Relaxed structures from a DFT study of interstitial H in WSe2 (P63/mmc); 2H polytype, at the measured lattice

They can include metastable forms, forms that only their symmetry keeps from distorting, and reference structures, such as a clean host or a free molecule. Many lattices were held, and may come from another functional. Learned potentials proposed many of the starting structures, and made any amorphous part.

A supercell with the defect (1 H, 48 Se and 24 W atoms, charge +1), relaxed in r2SCAN:
73
Lattice="-9.846 5.6846 0 -9.846 -5.6846 0 3.282 0 12.96" pbc="T T T"
Se -8.196 -4.747 1.57
Se -13.111 -1.893 1.57
Se -9.836 -1.898 1.56
Se -6.556 -1.929 1.555
Se -3.271 -1.898 1.569
Se -14.758 0.936 1.57
Se -11.485 0.946 1.568
Se -1.624 0.947 1.569
Se -8.221 0.959 1.553
Se -4.887 0.96 1.555
Se -9.839 3.792 1.569
Se -6.553 3.787 1.564
W -9.827 -3.788 3.239
W -6.553 -3.809 3.24
W -14.755 -0.956 3.239
W -8.21 -0.958 3.239
W -4.9 -0.957 3.24
W -11.467 -0.946 3.239
W -1.631 -0.945 3.238
H -6.56 -0.003 3.239
W -13.12 1.893 3.239
W -9.848 1.9 3.237
W -6.554 1.908 3.239
W -3.255 1.901 3.239
W -8.192 4.729 3.238
Se -8.196 -4.749 4.908
Se -13.11 -1.893 4.908
Se -9.835 -1.898 4.918
Se -6.555 -1.928 4.924
Se -3.269 -1.898 4.91
Se -14.756 0.938 4.908
Se -11.482 0.947 4.908
Se -1.623 0.948 4.908
Se -8.222 0.96 4.922
Se -4.887 0.961 4.923
Se -9.84 3.792 4.906
Se -6.553 3.787 4.914
Se -9.859 -3.788 8.056
Se -6.577 -3.79 8.057
Se -14.782 -0.946 8.055
Se -11.5 -0.947 8.056
Se -8.217 -0.946 8.056
Se -4.936 -0.946 8.056
Se -1.653 -0.947 8.056
Se -13.14 1.897 8.056
Se -9.86 1.897 8.056
Se -6.577 1.895 8.056
Se -3.294 1.897 8.056
Se -8.217 4.739 8.056
W -8.219 -4.737 9.721
W -13.142 -1.894 9.721
W -9.86 -1.894 9.721
W -6.578 -1.894 9.721
W -3.296 -1.894 9.721
W -14.783 0.948 9.721
W -11.501 0.948 9.721
W -8.22 0.948 9.721
W -4.937 0.948 9.721
W -1.654 0.948 9.721
W -9.86 3.791 9.721
W -6.578 3.791 9.721
Se -9.857 -3.787 11.386
Se -6.577 -3.789 11.387
Se -14.781 -0.945 11.387
Se -11.5 -0.947 11.387
Se -8.217 -0.946 11.386
Se -4.934 -0.945 11.386
Se -1.654 -0.947 11.387
Se -13.14 1.896 11.386
Se -9.858 1.897 11.387
Se -6.577 1.896 11.386
Se -3.294 1.896 11.386
Se -8.217 4.738 11.387

A supercell with the defect (1 H, 48 Se and 24 W atoms, charge +1), relaxed in HSE06:
73
Lattice="-9.846 5.6846 0 -9.846 -5.6846 0 3.282 0 12.96" pbc="T T T"
Se -8.195 -4.746 1.584
Se -13.111 -1.893 1.584
Se -9.836 -1.897 1.572
Se -6.556 -1.927 1.571
Se -3.269 -1.897 1.582
Se -14.756 0.938 1.584
Se -11.483 0.947 1.583
Se -1.623 0.949 1.584
Se -8.222 0.961 1.57
Se -4.888 0.961 1.571
Se -9.838 3.794 1.584
Se -6.553 3.789 1.578
W -9.827 -3.786 3.24
W -6.553 -3.807 3.241
W -14.755 -0.955 3.241
W -8.211 -0.958 3.24
W -4.899 -0.958 3.241
W -11.467 -0.946 3.24
W -1.631 -0.945 3.241
H -6.56 -0.002 3.241
W -13.119 1.894 3.241
W -9.848 1.901 3.24
W -6.554 1.911 3.241
W -3.256 1.902 3.241
W -8.191 4.73 3.241
Se -8.195 -4.746 4.897
Se -13.11 -1.892 4.897
Se -9.836 -1.897 4.907
Se -6.555 -1.927 4.911
Se -3.268 -1.898 4.9
Se -14.756 0.94 4.896
Se -11.482 0.947 4.897
Se -1.622 0.949 4.898
Se -8.222 0.961 4.911
Se -4.887 0.961 4.911
Se -9.838 3.793 4.897
Se -6.551 3.79 4.904
Se -9.86 -3.79 8.066
Se -6.577 -3.791 8.067
Se -14.783 -0.947 8.066
Se -11.5 -0.948 8.067
Se -8.218 -0.947 8.067
Se -4.937 -0.947 8.066
Se -1.654 -0.948 8.067
Se -13.141 1.895 8.067
Se -9.86 1.895 8.066
Se -6.577 1.894 8.067
Se -3.295 1.895 8.067
Se -8.218 4.737 8.067
W -8.219 -4.738 9.719
W -13.142 -1.895 9.719
W -9.86 -1.895 9.719
W -6.578 -1.895 9.72
W -3.296 -1.895 9.719
W -14.783 0.947 9.719
W -11.501 0.947 9.719
W -8.22 0.947 9.719
W -4.937 0.947 9.719
W -1.655 0.947 9.72
W -9.86 3.79 9.719
W -6.578 3.79 9.719
Se -9.858 -3.789 11.371
Se -6.577 -3.79 11.372
Se -14.781 -0.946 11.372
Se -11.5 -0.948 11.372
Se -8.217 -0.947 11.372
Se -4.935 -0.946 11.371
Se -1.654 -0.948 11.372
Se -13.14 1.895 11.372
Se -9.858 1.896 11.372
Se -6.578 1.895 11.372
Se -3.294 1.895 11.372
Se -8.217 4.738 11.372

A supercell with the defect (1 H, 48 Se and 24 W atoms, charge +1), relaxed in PBEsol:
73
Lattice="-9.846 5.6846 0 -9.846 -5.6846 0 3.282 0 12.96" pbc="T T T"
Se -8.196 -4.747 1.567
Se -13.111 -1.893 1.566
Se -9.837 -1.9 1.555
Se -6.556 -1.928 1.554
Se -3.269 -1.898 1.565
Se -14.757 0.937 1.567
Se -11.484 0.946 1.565
Se -1.623 0.947 1.566
Se -8.221 0.958 1.552
Se -4.888 0.959 1.554
Se -9.839 3.792 1.566
Se -6.554 3.789 1.56
W -9.826 -3.788 3.24
W -6.552 -3.809 3.24
W -14.754 -0.957 3.24
W -8.211 -0.959 3.24
W -4.898 -0.958 3.24
W -11.467 -0.946 3.239
W -1.631 -0.945 3.239
H -6.56 -0.003 3.239
W -13.12 1.893 3.24
W -9.848 1.9 3.239
W -6.554 1.911 3.24
W -3.254 1.902 3.239
W -8.192 4.73 3.24
Se -8.195 -4.748 4.914
Se -13.109 -1.894 4.913
Se -9.837 -1.898 4.924
Se -6.555 -1.927 4.926
Se -3.268 -1.899 4.915
Se -14.756 0.938 4.913
Se -11.482 0.946 4.913
Se -1.622 0.947 4.913
Se -8.22 0.959 4.926
Se -4.887 0.961 4.926
Se -9.839 3.793 4.912
Se -6.552 3.789 4.919
Se -9.859 -3.788 8.051
Se -6.577 -3.789 8.052
Se -14.783 -0.946 8.051
Se -11.5 -0.947 8.052
Se -8.218 -0.946 8.051
Se -4.936 -0.946 8.051
Se -1.654 -0.947 8.052
Se -13.14 1.896 8.051
Se -9.86 1.896 8.051
Se -6.577 1.896 8.052
Se -3.294 1.896 8.052
Se -8.218 4.738 8.051
W -8.22 -4.737 9.72
W -13.143 -1.894 9.72
W -9.86 -1.894 9.72
W -6.578 -1.894 9.721
W -3.297 -1.894 9.72
W -14.783 0.948 9.72
W -11.501 0.948 9.72
W -8.22 0.948 9.72
W -4.937 0.948 9.72
W -1.655 0.948 9.72
W -9.86 3.79 9.72
W -6.578 3.791 9.721
Se -9.857 -3.787 11.39
Se -6.577 -3.789 11.389
Se -14.781 -0.945 11.39
Se -11.5 -0.946 11.389
Se -8.217 -0.946 11.389
Se -4.935 -0.945 11.39
Se -1.654 -0.947 11.389
Se -13.14 1.896 11.389
Se -9.858 1.897 11.39
Se -6.578 1.896 11.389
Se -3.294 1.896 11.389
Se -8.217 4.738 11.389

A supercell with the defect (1 H, 48 Se and 24 W atoms, charge +1), relaxed in RPBE:
73
Lattice="-9.846 5.6846 0 -9.846 -5.6846 0 3.282 0 12.96" pbc="T T T"
Se -8.203 -4.743 1.546
Se -13.118 -1.89 1.546
Se -9.844 -1.897 1.535
Se -6.56 -1.924 1.534
Se -3.275 -1.894 1.544
Se -14.762 0.941 1.547
Se -11.489 0.949 1.547
Se -8.226 0.961 1.533
Se -4.895 0.962 1.535
Se -1.63 0.95 1.547
Se -9.845 3.795 1.547
Se -6.558 3.793 1.541
W -9.832 -3.785 3.24
W -6.559 -3.806 3.24
W -14.759 -0.952 3.24
W -8.219 -0.958 3.239
W -4.902 -0.957 3.241
W -11.473 -0.944 3.24
W -1.636 -0.942 3.24
H -6.566 0 3.24
W -13.125 1.897 3.24
W -9.852 1.903 3.24
W -6.559 1.916 3.241
W -3.261 1.905 3.241
W -8.197 4.733 3.24
Se -8.202 -4.744 4.934
Se -13.116 -1.889 4.934
Se -9.842 -1.895 4.944
Se -6.562 -1.924 4.946
Se -3.273 -1.896 4.936
Se -14.762 0.943 4.932
Se -11.487 0.949 4.932
Se -8.225 0.961 4.947
Se -4.894 0.962 4.947
Se -1.628 0.951 4.933
Se -9.844 3.796 4.933
Se -6.557 3.794 4.939
Se -9.853 -3.792 8.032
Se -6.571 -3.793 8.031
Se -11.494 -0.95 8.031
Se -1.648 -0.95 8.03
Se -14.776 -0.949 8.032
Se -8.212 -0.949 8.031
Se -4.93 -0.949 8.032
Se -13.135 1.893 8.03
Se -9.854 1.894 8.032
Se -6.572 1.892 8.031
Se -3.288 1.893 8.031
Se -8.212 4.735 8.031
W -8.213 -4.74 9.72
W -13.136 -1.898 9.72
W -9.855 -1.897 9.72
W -6.573 -1.898 9.72
W -3.29 -1.898 9.72
W -14.778 0.946 9.72
W -11.496 0.944 9.72
W -8.214 0.945 9.72
W -4.932 0.946 9.72
W -1.65 0.944 9.72
W -9.855 3.788 9.72
W -6.573 3.787 9.72
Se -9.851 -3.791 11.408
Se -6.57 -3.791 11.41
Se -14.775 -0.948 11.408
Se -11.493 -0.949 11.41
Se -8.211 -0.95 11.409
Se -4.929 -0.949 11.408
Se -1.648 -0.949 11.41
Se -13.134 1.892 11.409
Se -9.852 1.894 11.409
Se -6.571 1.894 11.409
Se -3.288 1.892 11.409
Se -8.211 4.734 11.409
